Relaxed structures from a DFT study of interstitial H in amorphous In-Ga-Zn oxide (In:Ga:Zn = 2:3:1)

They can include metastable forms and reference structures, such as a clean host or a free molecule. Learned potentials proposed many of the starting structures, and made any amorphous part.

A periodic cell (Ga36HIn24O102Zn12, charge -1), relaxed in HSE06:
175
Lattice="13.0269 0 0 0 13.0269 0 0 0 13.0269" pbc="T T T"
O 9.509 1.738 0.03
O 0.761 0.561 0.051
O 6.525 6.26 0.067
Ga 9.57 8.772 0.244
Ga 3.857 9.725 0.203
O 11.257 9.648 0.437
O 3.168 8.005 0.529
Ga 9.926 0.063 0.574
O 5.506 10.644 0.588
O 3.26 0.192 0.76
Ga 1.925 11.936 0.901
O 8.431 12.1 0.92
In 4.339 3.934 1.071
Ga 4.84 12.356 1.096
O 5.989 2.558 1.179
Zn 6.796 9.223 1.211
O 2.464 3.101 1.349
In 9.983 3.381 1.295
O 12.033 2.903 1.442
Ga 12.604 4.766 1.422
O 0.586 6.35 1.371
In 12.701 0.916 1.853
Ga 6.623 6.198 1.891
O 3.32 10.914 1.855
O 0.399 11.772 1.942
O 9.364 8.164 1.961
O 10.756 0.338 2.225
O 10.843 5.166 2.205
Zn 3.912 7.347 2.157
In 12.372 10.008 2.243
O 5.914 7.871 2.299
O 6.046 13.001 2.408
Ga 7.565 11.896 2.546
O 5.375 4.983 2.596
O 8.173 5.556 2.572
Ga 6.678 1.762 2.677
O 8.55 2.484 2.671
Ga 9.738 6.546 2.87
Ga 1.754 3.027 3.016
O 2.938 5.9 2.963
O 7.456 10.082 2.981
O 0.912 8.964 3.058
O 0.51 4.37 3.185
O 1.065 1.335 3.316
In 1.085 6.842 3.372
O 10.726 10.304 3.473
Ga 9.12 9.341 3.682
In 2.691 10.204 3.665
O 3.719 8.418 3.762
O 8.2 12.835 3.933
In 9.786 1.142 4.016
Ga 4.117 4.951 3.983
Zn 5.683 9.246 3.985
In 7.985 4.043 4.098
O 12.192 6.622 4.089
O 6.214 2.728 4.167
O 3.224 3.324 4.169
In 11.823 4.54 4.332
O 9.526 7.642 4.386
O 4.697 10.863 4.541
O 11.254 2.462 4.625
O 9.836 4.845 4.858
O 1.529 11.17 4.988
In 1.143 0.172 5.074
O 3.314 0.484 5.212
Zn 11.439 7.951 5.164
Zn 11.099 11.21 5.173
Ga 3.612 7.591 5.425
O 8.556 2.334 5.52
O 7.284 5.311 5.518
O 1.874 6.739 5.462
O 8.659 10.124 5.457
O 4.468 5.817 5.572
Ga 4.625 12.308 5.614
Ga 3.164 2.257 5.682
O 5.536 8.216 5.745
O 9.962 12.756 5.829
O 12.447 12.548 5.928
O 6.19 0.16 6.026
In 7.982 12.105 5.977
O 1.381 2.001 6.149
H 1.962 5.226 6.086
Zn 9.095 6.27 6.061
O 11.748 9.636 6.122
In 6.587 2.209 6.191
Ga 6.328 6.605 6.303
In 10.235 3.195 6.383
O 3.194 9.094 6.458
O 12.196 4.363 6.568
In 0.912 9.933 6.564
O 2.133 4.436 6.675
O 4.54 2.697 6.84
O 10.771 7.107 6.816
O 7.836 7.478 7.037
Ga 7.976 9.255 6.965
Ga 11.225 0.148 7.138
Ga 0.617 3.376 7.091
Ga 1.37 7.46 7.145
Ga 4.821 9.65 7.077
O 6.542 10.411 7.165
O 4.26 11.585 7.377
In 3.951 4.958 7.619
O 11.066 1.842 7.746
O 9.523 4.655 7.747
O 5.789 5.868 7.926
O 2.935 6.777 8.04
In 10.983 8.827 7.963
O 1.205 11.522 7.965
O 7.134 2.789 8.148
O 8.077 12.6 8.121
In 11.391 5.714 8.209
O 9.132 9.654 8.378
O 0.21 6.78 8.474
Zn 6.114 11.887 8.534
Ga 2.88 12.085 8.506
O 2.85 0.947 8.613
Ga 4.45 1.949 8.626
O 11.182 12.011 8.611
O 4.817 8.918 8.85
O 0.534 2.989 8.861
Ga 8.262 4.04 8.914
O 12.628 9.525 8.954
O 5.578 0.67 9.175
O 4.015 3.624 9.236
Ga 12.856 11.466 9.233
In 7.585 1.166 9.543
Zn 11.156 2.595 9.514
Ga 3.548 7.72 9.473
In 9.271 11.473 9.485
Ga 1.444 1.59 9.61
Ga 6.362 6.421 9.562
O 10.687 7.349 9.601
O 9.207 2.696 9.912
Ga 0.284 8.024 9.851
O 0.362 0.162 10.039
O 11.523 4.659 9.982
O 3.135 11.382 10.115
O 7.621 5.229 10.161
O 7.171 7.965 10.16
O 6.681 10.912 10.226
Zn 9.112 8.346 10.303
O 2.077 8.577 10.252
Ga 5.894 9.305 10.349
O 4.619 6.415 10.356
O 10.087 10.093 10.894
Ga 1.942 10.352 10.923
O 8.537 12.818 10.9
O 1.664 5.4 11.026
In 0.177 3.892 11.056
In 3.417 4.308 11.073
O 0.098 10.846 11.05
O 11.928 2.181 11.221
O 1.859 2.533 11.159
O 7.069 2.346 11.309
In 11.245 6.284 11.435
O 12.927 7.58 11.575
Ga 12.577 0.559 11.68
Ga 8.808 2.761 11.725
O 4.752 8.882 11.715
Ga 11.501 10.619 11.919
Zn 8.089 5.829 12.08
O 9.541 7.277 12.135
O 4.28 2.759 12.24
In 7.293 11.598 12.152
Zn 4.853 6.982 12.328
O 11.246 12.438 12.405
Ga 5.831 1.804 12.498
O 5.815 0.005 12.62
O 9.165 4.319 12.611
O 12.261 4.914 12.621
In 1.611 6.699 12.676
O 2.282 10.563 12.673
O 3.678 5.46 12.849
O 7.994 9.606 12.811
Zn 2.484 1.748 12.895
